Relaxed structures: Cmcm ZrSi2(010) on Cmce Ga(001)

6 cells of ZrSi2(010) on 5 of Ga(001), with [100] along [010]; the film is strained by +2.7% and +1.6% in the plane and −1.4% along its normal. The learned potential PET-MAD placed the film on the substrate, for up to three pairs of terminations. DFT then relaxed up to 6 Å on each side of the interface, with the rest of the substrate held and the rest of the film rigid, and the same atoms of each slab alone.

The interface (60 Ga, 48 Si and 24 Zr atoms), relaxed in r2SCAN+rVV10:
132
Lattice="-6.5138 3.8449 0 -8.9306 -7.6897 0 0 0 40.32" pbc="T T F"
Ga -13.314 -3.145 7.347
Ga -8.922 -3.145 7.347
Ga -4.531 -3.145 7.347
Ga -6.653 0.7 7.347
Ga -2.261 0.7 7.347
Ga -9.021 -5.812 7.371
Ga -11.143 -1.967 7.371
Ga -6.751 -1.967 7.371
Ga -2.36 -1.967 7.371
Ga -4.482 1.877 7.371
Ga -14.473 -4.32 9.368
Ga -10.081 -4.32 9.368
Ga -5.689 -4.32 9.368
Ga -7.811 -0.475 9.368
Ga -3.42 -0.475 9.368
Ga -10.053 -6.962 9.904
Ga -12.176 -3.117 9.904
Ga -7.784 -3.117 9.904
Ga -9.906 0.728 9.904
Ga -5.514 0.728 9.904
Ga -8.813 -5.168 11.547
Ga -10.935 -1.323 11.547
Ga -6.544 -1.323 11.547
Ga -2.152 -1.323 11.547
Ga -4.274 2.522 11.547
Ga -13.294 -2.522 12.266
Ga -8.902 -2.522 12.266
Ga -4.511 -2.522 12.266
Ga -6.633 1.323 12.266
Ga -2.241 1.323 12.266
Ga -10.037 -4.444 13.752
Ga -5.646 -4.444 13.752
Ga -7.768 -0.6 13.752
Ga -3.376 -0.6 13.752
Ga -5.498 3.245 13.752
Ga -7.646 -3.173 14.422
Ga -9.924 -7.057 14.462
Ga -5.392 0.644 14.476
Ga -9.777 0.666 14.617
Ga -12.041 -3.17 14.678
Ga -8.317 -5.306 15.999
Ga -5.997 -1.733 15.967
Ga -11.065 -1.076 16.039
Ga -2.299 -1.113 16.048
Ga -13.475 -4.911 16.094
Ga -10.964 -5.931 16.469
Ga -8.85 -2.564 16.528
Ga -6.92 0.823 16.466
Ga -13.034 -2.262 17.943
Ga -4.633 -2.911 18.117
Ga -9.728 -4.259 18.33
Ga -7.809 -1.005 18.334
Ga -5.893 2.261 18.35
Ga -9.062 -6.783 18.366
Ga -12.307 -4.826 18.413
Ga -7.135 -3.596 18.378
Ga -10.435 -1.652 18.418
Ga -5.268 -0.357 18.356
Ga -2.721 0.165 18.356
Ga -8.561 1.542 18.39
Zr -11.358 -3.254 20.518
Zr -6.202 -1.977 20.547
Zr -1.049 -0.699 20.549
Zr -9.473 -0.047 20.515
Zr -4.305 1.225 20.548
Zr -8.097 -5.181 20.554
Si -10.666 -5.821 21.182
Si -5.526 -4.541 21.207
Si -13.923 -3.892 21.195
Si -8.777 -2.614 21.154
Si -3.632 -1.342 21.201
Si -6.882 0.585 21.161
Si -9.716 -4.212 22.731
Si -7.834 -1.018 22.727
Si -5.942 2.182 22.748
Si -4.577 -2.936 22.762
Si -12.982 -2.296 22.764
Si -2.681 0.272 22.756
Zr -9.041 -6.781 23.531
Zr -12.292 -4.856 23.529
Zr -7.153 -3.572 23.53
Zr -10.405 -1.655 23.528
Zr -5.259 -0.373 23.535
Zr -8.515 1.543 23.529
Si -10.668 -5.821 25.645
Si -8.095 -5.178 25.649
Si -5.519 -4.54 25.645
Si -13.924 -3.899 25.645
Si -11.352 -3.255 25.649
Si -8.776 -2.617 25.645
Si -6.204 -1.974 25.649
Si -3.628 -1.336 25.645
Si -1.056 -0.692 25.649
Si -9.461 -0.051 25.649
Si -6.885 0.587 25.645
Si -4.312 1.23 25.649
Zr -9.726 -4.218 27.765
Zr -4.578 -2.936 27.765
Zr -12.983 -2.295 27.765
Zr -7.835 -1.014 27.765
Zr -2.687 0.268 27.765
Zr -5.944 2.19 27.765
Si -9.042 -6.781 28.532
Si -12.299 -4.859 28.532
Si -7.151 -3.577 28.532
Si -10.408 -1.655 28.532
Si -5.26 -0.373 28.532
Si -8.517 1.549 28.532
Si -8.099 -5.185 30.086
Si -11.356 -3.262 30.086
Si -6.208 -1.981 30.086
Si -1.06 -0.699 30.086
Si -9.465 -0.058 30.086
Si -4.317 1.223 30.086
Zr -10.675 -5.827 30.791
Zr -5.526 -4.545 30.791
Zr -13.932 -3.904 30.791
Zr -8.783 -2.623 30.791
Zr -3.635 -1.341 30.791
Zr -6.892 0.582 30.791
Si -9.044 -6.779 32.935
Si -12.301 -4.856 32.935
Si -9.717 -4.227 32.94
Si -7.153 -3.575 32.935
Si -4.569 -2.945 32.94
Si -12.974 -2.305 32.94
Si -10.41 -1.652 32.935
Si -7.825 -1.023 32.94
Si -5.261 -0.371 32.935
Si -2.677 0.259 32.94
Si -8.518 1.552 32.935
Si -5.934 2.181 32.94

The strained slab of Cmcm ZrSi2(010) alone (48 Si and 24 Zr atoms), relaxed in r2SCAN+rVV10:
72
Lattice="-6.5138 3.8449 0 -8.9306 -7.6897 0 0 0 25.6" pbc="T T F"
Si -10.702 -5.753 5.94
Si -5.568 -4.495 6.298
Si -6.907 0.677 6.302
Zr -8.168 -5.124 6.606
Zr -11.376 -3.231 6.602
Zr -6.237 -1.909 6.636
Zr -1.098 -0.586 6.603
Zr -9.494 0.013 6.641
Zr -4.306 1.305 6.606
Si -13.959 -3.832 7.234
Si -8.815 -2.557 7.244
Si -3.659 -1.262 7.244
Si -9.828 -4.277 8.606
Si -4.667 -2.972 8.618
Si -12.956 -2.128 8.598
Si -7.808 -0.848 8.62
Si -2.648 0.457 8.607
Si -6.032 2.154 8.598
Zr -9.003 -6.759 9.538
Zr -12.402 -4.75 9.538
Zr -7.248 -3.479 9.529
Zr -10.383 -1.633 9.527
Zr -5.227 -0.34 9.528
Zr -8.605 1.658 9.526
Si -10.702 -5.756 11.629
Si -8.13 -5.112 11.633
Si -5.554 -4.474 11.629
Si -13.959 -3.834 11.629
Si -11.386 -3.19 11.633
Si -8.811 -2.552 11.629
Si -6.238 -1.908 11.633
Si -3.663 -1.27 11.629
Si -1.09 -0.627 11.633
Si -9.495 0.014 11.633
Si -6.92 0.652 11.629
Si -4.347 1.296 11.633
Zr -9.761 -4.152 13.749
Zr -4.613 -2.871 13.749
Zr -13.018 -2.23 13.749
Zr -7.87 -0.948 13.749
Zr -2.722 0.333 13.749
Zr -5.978 2.256 13.749
Si -9.077 -6.716 14.515
Si -12.334 -4.793 14.515
Si -7.186 -3.512 14.515
Si -10.443 -1.589 14.515
Si -5.294 -0.308 14.515
Si -8.551 1.615 14.515
Si -8.134 -5.119 16.07
Si -11.391 -3.197 16.07
Si -6.242 -1.915 16.07
Si -1.094 -0.634 16.07
Si -9.499 0.007 16.07
Si -4.351 1.289 16.07
Zr -10.709 -5.761 16.775
Zr -5.561 -4.48 16.775
Zr -13.966 -3.839 16.775
Zr -8.818 -2.557 16.775
Zr -3.67 -1.276 16.775
Zr -6.927 0.647 16.775
Si -9.078 -6.713 18.919
Si -12.335 -4.791 18.919
Si -9.751 -4.162 18.924
Si -7.187 -3.509 18.919
Si -4.603 -2.88 18.924
Si -13.008 -2.239 18.924
Si -10.444 -1.587 18.919
Si -7.86 -0.958 18.924
Si -5.296 -0.305 18.919
Si -2.712 0.324 18.924
Si -8.553 1.617 18.919
Si -5.969 2.246 18.924

The interface (60 Ga, 48 Si and 24 Zr atoms), relaxed in r2SCAN+rVV10:
132
Lattice="-6.5138 3.8449 0 -8.9306 -7.6897 0 0 0 40.32" pbc="T T F"
Ga -9.021 -5.812 7.23
Ga -13.314 -3.145 7.205
Ga -8.922 -3.145 7.205
Ga -4.531 -3.145 7.205
Ga -11.143 -1.967 7.23
Ga -6.751 -1.967 7.23
Ga -2.36 -1.967 7.23
Ga -6.653 0.7 7.205
Ga -2.261 0.7 7.205
Ga -4.482 1.877 7.23
Ga -14.473 -4.32 9.226
Ga -10.081 -4.32 9.226
Ga -5.689 -4.32 9.226
Ga -7.811 -0.475 9.226
Ga -3.42 -0.475 9.226
Ga -10.053 -6.962 9.762
Ga -12.176 -3.117 9.762
Ga -7.784 -3.117 9.762
Ga -9.906 0.728 9.762
Ga -5.514 0.728 9.762
Ga -8.813 -5.168 11.406
Ga -10.935 -1.323 11.406
Ga -6.544 -1.323 11.406
Ga -2.152 -1.323 11.406
Ga -4.274 2.522 11.406
Ga -13.294 -2.522 12.124
Ga -8.902 -2.522 12.124
Ga -4.511 -2.522 12.124
Ga -6.633 1.323 12.124
Ga -2.241 1.323 12.124
Ga -10.037 -4.444 13.611
Ga -5.646 -4.444 13.611
Ga -7.768 -0.6 13.611
Ga -3.376 -0.6 13.611
Ga -5.498 3.245 13.611
Ga -9.93 -7.053 14.371
Ga -12.035 -3.219 14.403
Ga -7.654 -3.193 14.371
Ga -9.794 0.612 14.381
Ga -5.371 0.657 14.379
Ga -13.175 -5.086 15.876
Ga -8.897 -5.049 15.898
Ga -10.96 -1.303 15.86
Ga -2.229 -1.411 15.959
Ga -6.485 -1.15 15.957
Ga -8.811 -2.339 16.516
Ga -2.338 1.149 16.512
Ga -4.561 -2.56 16.628
Ga -13.373 -2.472 16.596
Ga -6.593 1.405 16.625
Ga -10.258 -4.3 18.071
Ga -5.447 -4.443 18.196
Ga -5.383 3.054 18.223
Ga -9.695 -6.845 18.621
Ga -7.756 -3.548 18.634
Ga -2.85 -2.193 18.563
Ga -8.641 -0.929 18.632
Ga -6.044 -0.276 18.571
Ga -3.488 0.422 18.672
Ga -12.298 -3.099 18.875
Si -8.956 -5.066 20.241
Si -10.403 -0.005 20.216
Si -6.978 -1.853 20.34
Si -1.88 -0.664 20.326
Si -5.159 1.429 20.269
Zr -6.362 -4.461 21.123
Zr -14.765 -3.79 21.119
Zr -4.454 -1.221 21.129
Zr -7.742 0.668 21.127
Zr -11.496 -5.755 21.168
Zr -9.58 -2.518 21.155
Si -12.165 -3.176 21.275
Si -9.898 -6.697 23.223
Si -7.979 -3.458 23.221
Si -5.411 -2.839 23.23
Si -2.847 -2.211 23.231
Si -8.653 -0.914 23.241
Si -6.099 -0.265 23.232
Si -3.519 0.354 23.24
Si -6.785 2.288 23.234
Si -7.312 -6.046 23.266
Si -13.145 -4.774 23.274
Si -10.527 -4.136 23.289
Si -11.225 -1.55 23.27
Zr -8.93 -5.084 25.388
Zr -12.187 -3.161 25.388
Zr -7.039 -1.88 25.388
Zr -1.891 -0.598 25.388
Zr -10.296 0.043 25.388
Zr -5.148 1.324 25.388
Si -11.503 -5.725 26.155
Si -6.355 -4.443 26.155
Si -14.76 -3.802 26.155
Si -9.612 -2.521 26.155
Si -4.464 -1.239 26.155
Si -7.721 0.683 26.155
Si -7.299 -6.046 27.688
Si -10.556 -4.123 27.688
Si -5.408 -2.842 27.688
Si -8.665 -0.919 27.688
Si -3.517 0.362 27.688
Si -6.773 2.285 27.688
Zr -9.873 -6.685 28.458
Zr -13.13 -4.763 28.458
Zr -7.982 -3.481 28.458
Zr -2.834 -2.199 28.458
Zr -11.239 -1.558 28.458
Zr -6.091 -0.277 28.458
Si -11.499 -5.725 30.597
Si -8.927 -5.083 30.605
Si -6.351 -4.443 30.597
Si -14.756 -3.802 30.597
Si -12.183 -3.16 30.605
Si -9.608 -2.521 30.597
Si -7.035 -1.879 30.605
Si -4.46 -1.239 30.597
Si -1.887 -0.597 30.605
Si -10.292 0.044 30.605
Si -7.717 0.684 30.597
Si -5.144 1.325 30.605
Zr -7.302 -6.049 32.703
Zr -10.559 -4.127 32.703
Zr -5.411 -2.845 32.703
Zr -8.668 -0.923 32.703
Zr -3.52 0.359 32.703
Zr -6.777 2.281 32.703
Si -9.878 -6.691 33.187
Si -13.135 -4.769 33.187
Si -7.986 -3.487 33.187
Si -2.838 -2.205 33.187
Si -11.243 -1.565 33.187
Si -6.095 -0.283 33.187

The strained slab of Cmcm ZrSi2(010) alone (48 Si and 24 Zr atoms), relaxed in r2SCAN+rVV10:
72
Lattice="-6.5138 3.8449 0 -8.9306 -7.6897 0 0 0 25.6" pbc="T T F"
Si -8.945 -5.068 6.57
Si -12.201 -3.143 6.57
Si -7.054 -1.863 6.563
Si -1.906 -0.582 6.572
Si -10.31 0.06 6.575
Si -5.162 1.341 6.566
Zr -11.519 -5.707 7.033
Zr -6.371 -4.425 7.033
Zr -14.775 -3.785 7.033
Zr -9.626 -2.504 7.033
Zr -4.481 -1.221 7.033
Zr -7.735 0.7 7.033
Si -9.889 -6.668 9.135
Si -13.146 -4.745 9.135
Si -7.998 -3.464 9.134
Si -2.85 -2.182 9.136
Si -11.255 -1.541 9.136
Si -6.107 -0.259 9.134
Si -7.315 -6.027 9.152
Si -10.572 -4.104 9.152
Si -5.424 -2.822 9.151
Si -8.68 -0.901 9.151
Si -3.533 0.382 9.151
Si -6.789 2.304 9.151
Zr -8.944 -5.066 11.275
Zr -12.201 -3.143 11.275
Zr -7.053 -1.862 11.275
Zr -1.905 -0.58 11.275
Zr -10.31 0.061 11.275
Zr -5.162 1.342 11.275
Si -11.517 -5.707 12.042
Si -6.369 -4.425 12.042
Si -14.774 -3.784 12.042
Si -9.626 -2.503 12.042
Si -4.478 -1.221 12.042
Si -7.735 0.701 12.042
Si -7.313 -6.028 13.575
Si -10.57 -4.105 13.575
Si -5.422 -2.824 13.575
Si -8.679 -0.901 13.575
Si -3.531 0.38 13.575
Si -6.787 2.303 13.575
Zr -9.887 -6.667 14.346
Zr -13.144 -4.745 14.346
Zr -7.996 -3.463 14.346
Zr -2.848 -2.181 14.346
Zr -11.253 -1.54 14.346
Zr -6.105 -0.259 14.346
Si -11.513 -5.707 16.484
Si -8.941 -5.065 16.493
Si -6.365 -4.425 16.484
Si -14.77 -3.784 16.484
Si -12.197 -3.143 16.493
Si -9.622 -2.502 16.484
Si -7.049 -1.861 16.493
Si -4.474 -1.221 16.484
Si -1.901 -0.579 16.493
Si -10.306 0.062 16.493
Si -7.731 0.702 16.484
Si -5.158 1.343 16.493
Zr -7.316 -6.031 18.59
Zr -10.573 -4.109 18.59
Zr -5.425 -2.827 18.59
Zr -8.682 -0.905 18.59
Zr -3.534 0.377 18.59
Zr -6.791 2.299 18.59
Si -9.892 -6.673 19.075
Si -13.149 -4.751 19.075
Si -8 -3.469 19.075
Si -2.852 -2.188 19.075
Si -11.257 -1.547 19.075
Si -6.109 -0.265 19.075

The interface (60 Ga, 48 Si and 24 Zr atoms), relaxed in r2SCAN+rVV10:
132
Lattice="-6.5138 3.8449 0 -8.9306 -7.6897 0 0 0 40.32" pbc="T T F"
Ga -13.314 -3.145 7.247
Ga -8.922 -3.145 7.247
Ga -4.531 -3.145 7.247
Ga -6.653 0.7 7.247
Ga -2.261 0.7 7.247
Ga -9.021 -5.812 7.271
Ga -11.143 -1.967 7.271
Ga -6.751 -1.967 7.271
Ga -2.36 -1.967 7.271
Ga -4.482 1.877 7.271
Ga -14.473 -4.32 9.268
Ga -10.081 -4.32 9.268
Ga -5.689 -4.32 9.268
Ga -7.811 -0.475 9.268
Ga -3.42 -0.475 9.268
Ga -10.053 -6.962 9.804
Ga -12.176 -3.117 9.804
Ga -7.784 -3.117 9.804
Ga -9.906 0.728 9.804
Ga -5.514 0.728 9.804
Ga -8.813 -5.168 11.447
Ga -10.935 -1.323 11.447
Ga -6.544 -1.323 11.447
Ga -2.152 -1.323 11.447
Ga -4.274 2.522 11.447
Ga -13.294 -2.522 12.166
Ga -8.902 -2.522 12.166
Ga -4.511 -2.522 12.166
Ga -6.633 1.323 12.166
Ga -2.241 1.323 12.166
Ga -10.037 -4.444 13.652
Ga -5.646 -4.444 13.652
Ga -7.768 -0.6 13.652
Ga -3.376 -0.6 13.652
Ga -5.498 3.245 13.652
Ga -9.93 -7.088 14.405
Ga -7.671 -3.214 14.443
Ga -5.373 0.622 14.405
Ga -12.02 -3.166 14.456
Ga -9.809 0.588 14.467
Ga -13.264 -5.081 15.866
Ga -8.779 -5.1 15.946
Ga -6.547 -1.324 15.925
Ga -2.221 -1.265 15.896
Ga -11.012 -1.255 16.148
Ga -11.188 -6.271 16.517
Ga -6.708 1.295 16.534
Ga -4.539 -2.553 16.715
Ga -13.296 -2.506 16.709
Ga -8.921 -2.481 16.74
Ga -5.675 2.977 18.149
Ga -10.087 -4.361 18.213
Ga -7.837 -0.527 18.195
Ga -3.19 -0.208 18.23
Ga -9.744 -6.864 18.744
Ga -12.365 -3.661 18.771
Ga -5.486 0.428 18.781
Ga -9.543 1.148 18.758
Ga -11.505 -0.934 18.923
Ga -8.256 -2.842 19.306
Si -6.64 -3.814 20.789
Si -2.461 0.248 20.85
Si -12.033 -4.963 20.908
Si -9.629 -4.404 20.881
Si -4.317 -2.955 20.901
Si -12.778 -2.411 20.903
Si -10.09 -1.755 20.923
Si -7.56 -0.893 20.892
Si -8.23 1.469 20.902
Si -5.736 2.142 20.86
Si -8.741 -6.914 20.969
Si -4.949 -0.485 20.974
Zr -7.913 -5.224 22.978
Zr -11.177 -3.297 23.028
Zr -6.021 -2.021 22.987
Zr -0.891 -0.744 23.02
Zr -9.282 -0.085 23.034
Zr -4.128 1.208 23.015
Si -8.59 -2.66 23.745
Si -10.486 -5.853 23.76
Si -5.338 -4.579 23.771
Si -13.761 -3.932 23.772
Si -3.459 -1.363 23.776
Si -6.711 0.543 23.763
Si -9.537 -4.261 25.307
Si -4.389 -2.98 25.307
Si -12.794 -2.339 25.307
Si -7.646 -1.057 25.307
Si -2.497 0.225 25.307
Si -5.754 2.147 25.307
Zr -8.854 -6.823 26.077
Zr -12.111 -4.9 26.077
Zr -6.963 -3.619 26.077
Zr -10.22 -1.696 26.077
Zr -5.072 -0.415 26.077
Zr -8.329 1.508 26.077
Si -10.481 -5.864 28.19
Si -7.908 -5.22 28.195
Si -5.333 -4.582 28.19
Si -13.738 -3.942 28.19
Si -11.165 -3.298 28.195
Si -8.59 -2.66 28.19
Si -6.017 -2.016 28.195
Si -3.442 -1.378 28.19
Si -0.869 -0.735 28.195
Si -9.274 -0.094 28.195
Si -6.698 0.544 28.19
Si -4.126 1.188 28.195
Zr -9.539 -4.262 30.286
Zr -4.391 -2.98 30.286
Zr -12.796 -2.339 30.286
Zr -7.648 -1.057 30.286
Zr -2.5 0.224 30.286
Zr -5.756 2.147 30.286
Si -8.857 -6.824 31.157
Si -12.114 -4.901 31.157
Si -6.965 -3.619 31.157
Si -10.222 -1.697 31.157
Si -5.074 -0.415 31.157
Si -8.331 1.507 31.157
Si -7.912 -5.221 32.846
Si -11.169 -3.298 32.846
Si -6.021 -2.017 32.846
Si -0.872 -0.735 32.846
Si -9.277 -0.094 32.846
Si -4.129 1.187 32.846
Zr -10.487 -5.862 33.147
Zr -5.339 -4.581 33.147
Zr -13.744 -3.94 33.147
Zr -8.596 -2.658 33.147
Zr -3.448 -1.377 33.147
Zr -6.705 0.546 33.147

The strained slab of Cmcm ZrSi2(010) alone (48 Si and 24 Zr atoms), relaxed in r2SCAN+rVV10:
72
Lattice="-6.5138 3.8449 0 -8.9306 -7.6897 0 0 0 25.6" pbc="T T F"
Si -8.796 -6.838 6.642
Si -12.053 -4.915 6.642
Si -9.482 -4.271 6.631
Si -6.905 -3.634 6.642
Si -4.333 -2.989 6.631
Si -12.739 -2.348 6.631
Si -10.162 -1.711 6.642
Si -7.59 -1.066 6.631
Si -5.014 -0.43 6.642
Si -2.442 0.215 6.631
Si -8.271 1.493 6.642
Si -5.699 2.138 6.631
Zr -7.852 -5.234 8.857
Zr -11.109 -3.311 8.856
Zr -5.961 -2.03 8.857
Zr -9.218 -0.107 8.857
Zr -4.07 1.175 8.857
Zr -7.326 3.097 8.857
Si -10.426 -5.874 9.495
Si -13.683 -3.952 9.495
Si -8.535 -2.67 9.495
Si -3.387 -1.389 9.495
Si -11.792 -0.748 9.495
Si -6.644 0.534 9.495
Si -9.48 -4.273 11.083
Si -4.332 -2.991 11.083
Si -12.737 -2.35 11.083
Si -7.589 -1.069 11.083
Si -2.441 0.213 11.083
Si -5.697 2.135 11.083
Zr -8.797 -6.834 11.853
Zr -12.054 -4.912 11.853
Zr -6.906 -3.63 11.853
Zr -10.163 -1.708 11.853
Zr -5.015 -0.426 11.853
Zr -8.272 1.496 11.853
Si -10.424 -5.875 13.966
Si -7.852 -5.232 13.971
Si -13.681 -3.953 13.966
Si -11.108 -3.309 13.971
Si -8.533 -2.671 13.966
Si -5.96 -2.028 13.971
Si -3.385 -1.39 13.966
Si -11.79 -0.749 13.966
Si -9.217 -0.105 13.971
Si -6.642 0.533 13.966
Si -4.069 1.176 13.971
Si -7.326 3.099 13.971
Zr -9.482 -4.273 16.062
Zr -4.334 -2.991 16.062
Zr -12.739 -2.351 16.062
Zr -7.591 -1.069 16.062
Zr -2.443 0.213 16.062
Zr -5.699 2.135 16.062
Si -8.8 -6.835 16.933
Si -12.057 -4.913 16.933
Si -6.909 -3.631 16.933
Si -10.165 -1.709 16.933
Si -5.017 -0.427 16.933
Si -8.274 1.496 16.933
Si -7.855 -5.232 18.623
Si -11.112 -3.31 18.623
Si -5.964 -2.028 18.623
Si -9.22 -0.106 18.623
Si -4.072 1.176 18.623
Si -7.329 3.098 18.623
Zr -10.431 -5.874 18.923
Zr -13.687 -3.951 18.923
Zr -8.539 -2.67 18.923
Zr -3.391 -1.388 18.923
Zr -11.796 -0.747 18.923
Zr -6.648 0.534 18.923
